Relaxed structures: Al0.875Ga0.125As/AlAs0.875P0.125 on GaAs(001)

Each layer is strained to the substrate's lattice, and an alloy is one quasirandom cell.

A superlattice of the two layers (Al45As45Ga3P3), relaxed in r2SCAN:
96
Lattice="7.9917 0 0 0 7.9917 0 0 0 33.9163" pbc="T T T"
Al 4.006 0.001 0.708
Al 7.981 0.005 0.696
Ga 3.996 3.995 0.719
Al 7.991 3.991 0.709
As 1.995 0.003 2.113
As 5.996 0.002 2.132
As 1.992 3.994 2.134
As 5.999 3.994 2.137
Al 1.999 1.993 3.547
Al 1.998 5.999 3.542
Al 5.994 5.995 3.549
Al 5.993 1.997 3.552
As 0.001 1.997 4.969
As 3.995 1.996 4.969
As 0.002 5.995 4.966
As 3.994 5.995 4.964
Al 0.001 3.998 6.386
Al 3.995 3.998 6.386
Al 0.001 7.99 6.389
Al 3.995 7.989 6.388
As 1.999 0 7.807
As 5.993 0.003 7.806
As 1.998 3.995 7.805
As 5.994 3.993 7.805
Al 1.998 1.999 9.225
Al 5.994 1.999 9.23
Al 1.997 5.992 9.221
Ga 5.993 5.994 9.229
As 0.002 1.996 10.645
As 3.994 1.993 10.644
As 0.005 5.996 10.647
As 3.99 5.999 10.646
Al 0.003 0.001 12.068
Al 3.994 0.001 12.072
Al -0.001 3.995 12.057
Ga 3.997 3.997 12.061
As 5.995 0 13.481
As 1.994 3.996 13.481
As 5.998 3.996 13.479
As 1.998 7.991 13.5
Al 2 2.008 14.912
Al 5.992 1.998 14.897
Al 1.998 5.983 14.911
Al 5.994 5.993 14.895
As 4.004 2.008 16.324
As 7.984 2.01 16.32
As 4.005 5.983 16.324
As 7.984 5.982 16.323
Al 3.999 0 17.724
Al 7.989 0.001 17.721
Al 4.04 3.996 17.763
Al 7.948 3.995 17.761
As 1.996 0.002 19.135
As 5.996 0.002 19.14
As 1.996 3.994 19.134
P 5.996 3.994 19.139
Al 5.998 2.04 20.518
Al 1.997 5.992 20.546
Al 5.995 5.952 20.511
Al 1.994 2 20.553
As 4.005 2.004 21.947
As 4.004 5.987 21.943
As 7.983 5.987 21.948
As 7.983 2.004 21.967
Al 0 4.006 23.383
Al 3.996 3.997 23.367
Al 4.002 7.99 23.358
Al 7.986 7.981 23.374
As 2.006 4.006 24.79
As 5.986 4.006 24.79
As 2.006 7.982 24.79
As 5.986 7.981 24.789
Al 2.001 2.004 26.195
Al 5.991 1.998 26.186
Al 2.042 5.987 26.232
Al 5.951 5.994 26.223
As 4.002 2.005 27.606
As 7.985 2.006 27.604
P 4.003 5.985 27.604
As 7.986 5.986 27.601
Al 4.036 4.038 28.996
Al 7.949 3.999 29.033
Al 3.998 7.948 28.962
Al 7.989 7.989 29.001
As 2.006 4.004 30.389
P 5.983 4.005 30.389
As 2.009 7.983 30.395
As 5.982 7.984 30.397
Al 2.007 2.003 31.798
Al 5.983 2.044 31.759
Al 5.993 5.949 31.776
Al 1.997 5.989 31.815
As 4.006 2.003 33.207
As 7.981 2.006 33.189
As 4.006 5.99 33.211
As 7.981 5.986 33.21
